Relaxed crystal structures

CuSn3As5 (P63/mmc), relaxed in r2SCAN+rVV10:
{"group": "P6_3/mmc", "cell": {"a": 4.157, "c": 30.339}, "sites": [["Cu", "2b", 0, 0, 0.25], ["Sn", "2a", 0, 0, 0], ["Sn", "4e", 0, 0, 0.1675], ["As", "2c", "1/3", "2/3", 0.25], ["As", "4f", "1/3", "2/3", 0.0456], ["As", "4f", "1/3", "2/3", 0.1259]]}

CuSn3As5 (Cm), relaxed in r2SCAN+rVV10:
{"group": "Cm", "cell": {"a": 7.163, "b": 12.514, "c": 15.552, "beta": 99.15}, "sites": [["Sn", "2a", 0, 0, 0], ["Sn", "4b", -0.0022, 0.3473, 0.0007], ["As", "2a", 0.3577, 0, 0.0987], ["As", "4b", 0.3652, 0.3298, 0.0886], ["Cu", "2a", 0.4071, 0, 0.2503], ["Sn", "4b", 0.4132, 0.3342, 0.2551], ["As", "2a", 0.7322, 0, 0.31], ["As", "4b", 0.7819, 0.3474, 0.3106], ["As", "2a", 0.8504, 0, 0.4694], ["As", "4b", 0.8074, 0.3478, 0.4709], ["Cu", "2a", 0.1741, 0, 0.5277], ["Sn", "4b", 0.1757, 0.3335, 0.5257], ["As", "2a", 0.2584, 0, 0.6799], ["As", "4b", 0.2181, 0.3479, 0.6961], ["Cu", "2a", 0.5763, 0, 0.753], ["Sn", "4b", 0.592, 0.3394, 0.7454], ["As", "2a", 0.6408, 0, 0.9045], ["As", "4b", 0.6327, 0.3292, 0.9131]]}

CuSn3As5 (P21/m), relaxed in r2SCAN+rVV10:
{"group": "P2_1/m", "cell": {"a": 7.057, "b": 4.084, "c": 16.759, "beta": 90.14}, "sites": [["As", "2e", -0.1087, 0.25, 0.0117], ["Cu", "2e", -0.2369, 0.25, 0.1443], ["As", "2e", -0.1316, 0.75, 0.1948], ["Sn", "2e", 0.2115, 0.75, 0.1416], ["As", "2e", 0.4353, 0.25, 0.1742], ["Sn", "2e", -0.0886, 0.75, 0.3477], ["Sn", "2e", 0.4102, 0.25, 0.3339], ["As", "2e", 0.088, 0.25, 0.4142], ["As", "2e", 0.5676, 0.75, 0.409]]}

CuSn3As5 (C2/c), relaxed in r2SCAN+rVV10:
{"group": "C2/c", "cell": {"a": 11.564, "b": 11.56, "c": 29.419, "beta": 101.03}, "sites": [["As", "4e", 0, 0.0101, 0.25], ["As", "4e", 0, 0.5239, 0.25], ["As", "8f", 0.2624, 0.2268, 0.2502], ["Cu", "8f", 0.1496, 0.1211, 0.2931], ["Sn", "8f", -0.11, 0.3741, 0.2929], ["Sn", "8f", 0.4069, 0.3692, 0.3026], ["Cu", "8f", 0.1474, 0.6232, 0.3032], ["As", "8f", 0.0506, 0.2359, 0.3388], ["As", "8f", 0.2818, 0.006, 0.3429], ["As", "8f", 0.2914, 0.5084, 0.3528], ["As", "8f", 0.0666, 0.7364, 0.3571], ["Sn", "8f", -0.0372, 0.1349, 0.4044], ["Sn", "8f", 0.2152, -0.1159, 0.4079], ["Sn", "8f", 0.1866, 0.3602, 0.4014], ["Sn", "8f", 0.439, 0.1097, 0.4042], ["As", "8f", 0.151, 0.0485, 0.4619], ["As", "8f", 0.3035, 0.2018, 0.4584], ["As", "8f", -0.0943, 0.2948, 0.4623], ["As", "8f", 0.0564, 0.4482, 0.4588]]}

CuSn3As5 (Cm), relaxed in r2SCAN+rVV10:
{"group": "Cm", "cell": {"a": 14.144, "b": 8.173, "c": 30.927, "beta": 90.04}, "sites": [["As", "2a", 0.0057, 0, 0.0009], ["As", "2a", 0.5, 0, 0], ["As", "4b", 0.2496, 0.2405, 0.0008], ["Cu", "2a", 0.1666, 0, 0.0295], ["Sn", "2a", 0.6706, 0, 0.0354], ["Sn", "4b", 0.4171, 0.2543, 0.0378], ["As", "2a", 0.1846, 0, 0.1058], ["As", "2a", 0.684, 0, 0.1201], ["As", "4b", 0.4048, 0.2445, 0.1217], ["Cu", "2a", 0.3306, 0, 0.143], ["Cu", "2a", 0.8444, 0, 0.141], ["Sn", "4b", 0.5841, 0.2621, 0.1396], ["As", "2a", 0.3494, 0, 0.219], ["As", "2a", 0.8357, 0, 0.2178], ["As", "4b", 0.5813, 0.2291, 0.2261], ["Cu", "2a", 0.4979, 0, 0.2527], ["Sn", "2a", 0.0036, 0, 0.2536], ["Sn", "4b", 0.7567, 0.2591, 0.2533], ["As", "2a", 0.5005, 0, 0.329], ["As", "2a", 0.0161, 0, 0.3388], ["As", "4b", 0.7456, 0.2725, 0.3388], ["Cu", "2a", 0.1676, 0, 0.3694], ["Sn", "2a", 0.6682, 0, 0.3658], ["Sn", "4b", 0.9194, 0.2499, 0.3684], ["As", "2a", 0.1863, 0, 0.4447], ["As", "2a", 0.6862, 0, 0.4506], ["As", "4b", 0.906, 0.2506, 0.4522], ["Cu", "2a", 0.8442, 0, 0.4751], ["Cu", "2a", 0.3404, 0, 0.4735], ["Sn", "4b", 0.0842, 0.2429, 0.4726], ["As", "2a", 0.8541, 0, 0.5515], ["As", "2a", 0.3383, 0, 0.5498], ["As", "4b", 0.081, 0.2271, 0.5586], ["Cu", "2a", 0, 0, 0.5874], ["Sn", "2a", 0.5056, 0, 0.5867], ["Sn", "4b", 0.2572, 0.2596, 0.5839], ["As", "2a", 0.0039, 0, 0.6632], ["As", "2a", 0.5019, 0, 0.6718], ["As", "4b", 0.2534, 0.2468, 0.6686], ["Sn", "2a", 0.1629, 0, 0.7105], ["Sn", "2a", 0.6736, 0, 0.71], ["Sn", "4b", 0.4211, 0.2657, 0.7094], ["Sn", "2a", 0.8358, 0, 0.7819], ["As", "2a", 0.3237, 0, 0.7798], ["As", "4b", 0.5909, 0.2656, 0.7808], ["Sn", "2a", 0.5011, 0, 0.8261], ["As", "2a", 0.018, 0, 0.8205], ["As", "4b", 0.745, 0.2739, 0.8204], ["Sn", "2a", 0.1684, 0, 0.89], ["As", "2a", 0.6551, 0, 0.8909], ["As", "4b", 0.9247, 0.2689, 0.8909], ["Sn", "2a", 0.8359, 0, 0.941], ["As", "2a", 0.348, 0, 0.9293], ["As", "4b", 0.0786, 0.2689, 0.9294]]}

CuSn3As5 (P-1), no spin, relaxed in r2SCAN+rVV10:
{"group": "P-1", "cell": {"a": 7.044, "b": 8.157, "c": 16.755, "alpha": 89.98, "beta": 89.46, "gamma": 90.06}, "sites": [["As", "2i", -0.1111, 0.1249, 0.0113], ["As", "2i", -0.1115, 0.6241, -0.0061], ["Cu", "2i", -0.2442, 0.1262, 0.1429], ["Sn", "2i", -0.2243, 0.618, 0.1473], ["As", "2i", -0.072, 0.3485, 0.1953], ["As", "2i", -0.0975, 0.8974, 0.2003], ["Cu", "2i", 0.2329, 0.3685, 0.1386], ["Sn", "2i", 0.2446, 0.8846, 0.1374], ["As", "2i", 0.4325, 0.1501, 0.1685], ["As", "2i", 0.4038, 0.6029, 0.1735], ["Sn", "2i", -0.0877, 0.3749, 0.3484], ["Sn", "2i", -0.0842, 0.8744, 0.3553], ["Sn", "2i", 0.415, 0.1261, 0.3265], ["Sn", "2i", 0.4156, 0.6252, 0.333], ["As", "2i", 0.0969, 0.1283, 0.4136], ["As", "2i", 0.0935, 0.6213, 0.4156], ["As", "2i", 0.5652, 0.3723, 0.4077], ["As", "2i", 0.5635, 0.8786, 0.4082]]}

CuSn3As5 (P1), relaxed in r2SCAN+rVV10:
{"group": "P1", "cell": {"a": 12.311, "b": 14.795, "c": 5.783, "alpha": 78.77, "beta": 76.46, "gamma": 65.41}, "sites": [["Sn", "1a", 0.2105, 0.0526, 0.3684], ["Sn", "1a", 0.6291, 0.1548, 0.0985], ["Sn", "1a", 0.8452, 0.2069, 0.4688], ["Sn", "1a", 0.0554, 0.2617, 0.8418], ["Sn", "1a", 0.2678, 0.3159, 0.2231], ["Sn", "1a", 0.4691, 0.3724, 0.5914], ["Cu", "1a", 0.684, 0.4257, 0.9499], ["As", "1a", 0.8927, 0.4774, 0.3122], ["Cu", "1a", 0.1021, 0.5276, 0.667], ["Cu", "1a", 0.3119, 0.574, 0.044], ["Sn", "1a", 0.5321, 0.6219, 0.4245], ["Cu", "1a", 0.7435, 0.6755, 0.7913], ["Sn", "1a", 0.9557, 0.728, 0.161], ["Sn", "1a", 0.1561, 0.7873, 0.5382], ["Sn", "1a", 0.3641, 0.8453, 0.8974], ["Sn", "1a", 0.579, 0.8954, 0.2618], ["Sn", "1a", 0.7943, 0.9481, 0.6208], ["As", "1a", 0.0239, 0.1108, 0.1403], ["As", "1a", 0.2652, 0.1708, 0.5712], ["As", "1a", 0.4401, 0.2186, 0.8806], ["As", "1a", 0.6581, 0.2993, 0.2482], ["As", "1a", 0.8534, 0.3547, 0.6549], ["As", "1a", 0.0769, 0.4102, -0.0044], ["As", "1a", 0.2784, 0.4637, 0.3835], ["As", "1a", 0.5001, 0.4995, 0.7988], ["As", "1a", 0.7207, 0.5476, 0.0876], ["As", "1a", 0.9198, 0.5971, 0.5197], ["As", "1a", 0.143, 0.6377, 0.8498], ["As", "1a", 0.3402, 0.6964, 0.2078], ["As", "1a", 0.5678, 0.7541, 0.6121], ["As", "1a", 0.7658, 0.8029, 0.9422], ["As", "1a", 0.9813, 0.8818, 0.2775], ["As", "1a", 0.1551, 0.9339, 0.7404], ["As", "1a", 0.3987, 0.9935, 0.0186], ["As", "1a", 0.5811, 0.0363, 0.4788], ["As", "1a", 0.8435, 0.0673, 0.8333]]}

CuSn3As5 (P1), relaxed in r2SCAN+rVV10:
{"group": "P1", "cell": {"a": 12.299, "b": 26.906, "c": 5.783, "alpha": 83.84, "beta": 76.4, "gamma": 89.98}, "sites": [["Cu", "1a", 0, 0, 0], ["Sn", "1a", 0.2391, 0.0313, 0.3544], ["Cu", "1a", 0.469, 0.0575, 0.7229], ["Sn", "1a", 0.7021, 0.0831, 0.0893], ["Sn", "1a", 0.9557, 0.1051, 0.4449], ["Cu", "1a", 0.1908, 0.1318, 0.844], ["As", "1a", 0.4214, 0.1591, 0.1994], ["Cu", "1a", 0.646, 0.1869, 0.5884], ["Sn", "1a", 0.8854, 0.2125, 0.9338], ["Sn", "1a", 0.1462, 0.2364, 0.3014], ["Cu", "1a", 0.3771, 0.2595, 0.6749], ["As", "1a", 0.6016, 0.2869, 0.0446], ["Cu", "1a", 0.8332, 0.3141, 0.4201], ["Sn", "1a", 0.0751, 0.3391, 0.7637], ["Cu", "1a", 0.3185, 0.3612, 0.1508], ["Sn", "1a", 0.5546, 0.3864, 0.5202], ["Cu", "1a", 0.7866, 0.4147, 0.8928], ["Sn", "1a", 0.0264, 0.444, 0.2745], ["Sn", "1a", 0.2614, 0.473, 0.6284], ["Sn", "1a", 0.4986, 0.4991, -0.0073], ["Sn", "1a", 0.7363, 0.5268, 0.3573], ["Sn", "1a", 0.9745, 0.5512, 0.7228], ["Sn", "1a", 0.446, 0.6032, 0.4661], ["Sn", "1a", 0.92, 0.656, 0.204], ["Sn", "1a", 0.1562, 0.6817, 0.5736], ["Sn", "1a", 0.394, 0.7081, 0.9405], ["Sn", "1a", 0.6309, 0.7342, 0.3085], ["Sn", "1a", 0.8683, 0.7604, 0.6762], ["Sn", "1a", 0.3421, 0.8126, 0.4127], ["Sn", "1a", 0.8117, 0.8641, 0.1483], ["Sn", "1a", 0.0544, 0.8904, 0.5197], ["Sn", "1a", 0.2887, 0.9174, 0.8899], ["Sn", "1a", 0.5247, 0.9447, 0.2571], ["Sn", "1a", 0.7598, 0.972, 0.6328], ["As", "1a", 0.0964, 0.0647, 0.1114], ["As", "1a", 0.3322, 0.098, 0.5535], ["As", "1a", 0.5527, 0.1217, 0.8712], ["As", "1a", 0.7869, 0.149, 0.3076], ["As", "1a", 0.052, 0.1681, 0.6591], ["As", "1a", 0.2888, 0.1948, -0.033], ["As", "1a", 0.513, 0.2231, 0.3903], ["As", "1a", 0.7365, 0.2525, 0.715], ["As", "1a", 0.9768, 0.2776, 0.1448], ["As", "1a", 0.247, 0.302, 0.4845], ["As", "1a", 0.4479, 0.3208, 0.8683], ["As", "1a", 0.7103, 0.3497, 0.1936], ["As", "1a", 0.9104, 0.3768, 0.5927], ["As", "1a", 0.1821, 0.4006, 0.9695], ["As", "1a", 0.3996, 0.4255, 0.3095], ["As", "1a", 0.6562, 0.4547, 0.7003], ["As", "1a", 0.8743, 0.4779, 0.0446], ["As", "1a", 0.133, 0.5216, 0.3743], ["As", "1a", 0.3329, 0.5443, 0.842], ["As", "1a", 0.6042, 0.5747, 0.1119], ["As", "1a", 0.8074, 0.5969, 0.5796], ["As", "1a", 0.0847, 0.6105, 0.9316], ["As", "1a", 0.2882, 0.6334, 0.2449], ["As", "1a", 0.5587, 0.6632, 0.665], ["As", "1a", 0.7627, 0.6856, -0.0196], ["As", "1a", 0.026, 0.731, 0.3261], ["As", "1a", 0.2291, 0.7532, 0.7854], ["As", "1a", 0.4999, 0.7832, 0.0629], ["As", "1a", 0.7018, 0.8054, 0.5255], ["As", "1a", 0.9805, 0.8201, 0.881], ["As", "1a", 0.1836, 0.8418, 0.1894], ["As", "1a", 0.4538, 0.8732, 0.6127], ["As", "1a", 0.6548, 0.896, 0.927], ["As", "1a", 0.9134, 0.9367, 0.2961], ["As", "1a", 0.1343, 0.9635, 0.7074], ["As", "1a", 0.389, 0.992, 0.0226], ["As", "1a", 0.6042, 0.0169, 0.4502], ["As", "1a", 0.8655, 0.0377, 0.8109]]}

CuSn3As5 (P1), no spin, relaxed in r2SCAN+rVV10:
{"group": "P1", "cell": {"a": 12.294, "b": 14.851, "c": 5.792, "alpha": 78.84, "beta": 76.76, "gamma": 65.43}, "sites": [["As", "1a", 0, 0, 0], ["Cu", "1a", 0.2103, 0.0606, 0.3451], ["Sn", "1a", 0.4329, 0.1135, 0.7108], ["Sn", "1a", 0.8407, 0.2142, 0.4566], ["Sn", "1a", 0.051, 0.2728, 0.8093], ["Sn", "1a", 0.2716, 0.327, 0.1735], ["Sn", "1a", 0.4786, 0.3764, 0.5552], ["Sn", "1a", 0.684, 0.4316, 0.9402], ["Cu", "1a", 0.8933, 0.4908, 0.286], ["Sn", "1a", 0.0927, 0.5475, 0.6527], ["Cu", "1a", 0.309, 0.6014, 0.0214], ["Sn", "1a", 0.5376, 0.6414, 0.3754], ["Cu", "1a", 0.7492, 0.6932, 0.758], ["As", "1a", 0.9505, 0.7554, 0.1597], ["Sn", "1a", 0.1061, 0.8224, 0.4708], ["Sn", "1a", 0.3607, 0.8509, 0.8748], ["Sn", "1a", 0.592, 0.9057, 0.2471], ["Sn", "1a", 0.8265, 0.9457, 0.5843], ["As", "1a", 0.0403, 0.1285, 0.1478], ["As", "1a", 0.2394, 0.184, 0.4948], ["As", "1a", 0.4835, 0.2339, 0.9143], ["As", "1a", 0.6538, 0.2779, 0.2253], ["As", "1a", 0.8659, 0.3661, 0.5832], ["As", "1a", 0.0645, 0.4121, 0.0081], ["As", "1a", 0.2907, 0.4738, 0.3302], ["As", "1a", 0.4845, 0.5213, 0.7459], ["As", "1a", 0.7343, 0.5673, 0.066], ["As", "1a", 0.9031, 0.6218, 0.4388], ["As", "1a", 0.129, 0.6759, 0.8522], ["As", "1a", 0.3307, 0.7169, 0.2176], ["As", "1a", 0.5686, 0.768, 0.5936], ["As", "1a", 0.7783, 0.8101, 0.9351], ["As", "1a", 0.1687, 0.9471, 0.6617], ["As", "1a", 0.3872, 0.9871, 0.0677], ["As", "1a", 0.6227, 0.052, 0.3788], ["As", "1a", 0.807, 0.0918, 0.8357]]}

CuSn3As5 (Cm), relaxed in r2SCAN+rVV10:
{"group": "Cm", "cell": {"a": 14.277, "b": 8.19, "c": 30.591, "beta": 91.81}, "sites": [["As", "2a", 0.0057, 0, 0.0009], ["As", "2a", 0.4992, 0, -0.0004], ["As", "4b", 0.2363, 0.2317, 0.0073], ["Cu", "2a", 0.1604, 0, 0.0379], ["Sn", "2a", 0.6661, 0, 0.04], ["Sn", "4b", 0.4151, 0.2518, 0.0369], ["As", "2a", 0.1804, 0, 0.1139], ["As", "2a", 0.6829, 0, 0.1256], ["As", "4b", 0.4031, 0.2443, 0.1223], ["Cu", "2a", 0.3329, 0, 0.1461], ["Cu", "2a", 0.846, 0, 0.1434], ["Sn", "4b", 0.5813, 0.2597, 0.1441], ["As", "2a", 0.3556, 0, 0.2231], ["As", "2a", 0.8422, 0, 0.2213], ["As", "4b", 0.5859, 0.2282, 0.2315], ["Cu", "2a", 0.5041, 0, 0.2582], ["Sn", "2a", 0.0105, 0, 0.2587], ["Sn", "4b", 0.7638, 0.2585, 0.2568], ["As", "2a", 0.5127, 0, 0.3351], ["As", "2a", 0.0286, 0, 0.3448], ["As", "4b", 0.7593, 0.272, 0.3436], ["Cu", "2a", 0.1827, 0, 0.3737], ["Sn", "2a", 0.6831, 0, 0.371], ["Sn", "4b", 0.9337, 0.2499, 0.3744], ["As", "2a", 0.2059, 0, 0.45], ["As", "2a", 0.7063, 0, 0.4567], ["As", "4b", 0.9268, 0.2508, 0.4592], ["Cu", "2a", 0.8649, 0, 0.4812], ["Cu", "2a", 0.3605, 0, 0.4795], ["Sn", "4b", 0.1062, 0.2422, 0.4786], ["As", "2a", 0.8805, 0, 0.5585], ["As", "2a", 0.3613, 0, 0.5568], ["As", "4b", 0.1097, 0.2268, 0.5658], ["Cu", "2a", 0.0283, 0, 0.5939], ["Sn", "2a", 0.5325, 0, 0.5909], ["Sn", "4b", 0.2868, 0.2617, 0.5928], ["As", "2a", 0.041, 0, 0.6702], ["As", "2a", 0.544, 0, 0.6763], ["As", "4b", 0.2887, 0.2472, 0.6791], ["Sn", "2a", 0.2009, 0, 0.7219], ["Sn", "2a", 0.7125, 0, 0.7219], ["Sn", "4b", 0.4647, 0.2579, 0.7146], ["As", "2a", 0.8692, 0, 0.7876], ["As", "2a", 0.3562, 0, 0.7835], ["As", "4b", 0.5999, 0.2643, 0.7816], ["Sn", "2a", 0.533, 0, 0.8288], ["As", "2a", 0.0365, 0, 0.8224], ["As", "4b", 0.7965, 0.2479, 0.8257], ["As", "2a", 0.193, 0, 0.8866], ["As", "2a", 0.6842, 0, 0.8852], ["As", "4b", 0.9226, 0.2681, 0.8869], ["Sn", "2a", 0.8571, 0, 0.9353], ["As", "2a", 0.3493, 0, 0.9263], ["Sn", "4b", 0.1175, 0.2481, 0.9323]]}

CuSn3As5 (P21/m), relaxed in r2SCAN+rVV10:
{"group": "P2_1/m", "cell": {"a": 4.018, "b": 3.963, "c": 50.311, "beta": 90.51}, "sites": [["Cu", "2e", 0.1603, 0.25, 0.032], ["Cu", "2e", 0.6896, 0.25, 0.9991], ["Sn", "2e", 0.1719, 0.25, 0.5604], ["Sn", "2e", 0.1878, 0.25, 0.6835], ["Sn", "2e", 0.2041, 0.25, 0.8058], ["Sn", "2e", 0.2825, 0.25, 0.1338], ["Sn", "2e", 0.305, 0.25, 0.2548], ["Sn", "2e", 0.3191, 0.25, 0.3781], ["As", "2e", 0.1808, 0.25, 0.6137], ["As", "2e", 0.1943, 0.25, 0.7372], ["As", "2e", 0.1984, 0.25, 0.9711], ["As", "2e", 0.2102, 0.25, 0.8598], ["As", "2e", 0.2735, 0.25, 0.9218], ["As", "2e", 0.2971, 0.25, 0.2011], ["As", "2e", 0.3126, 0.25, 0.3246], ["As", "2e", 0.3048, 0.25, 0.4968], ["As", "2e", 0.3186, 0.25, 0.4478], ["As", "2e", 0.3344, 0.25, 0.0785]]}
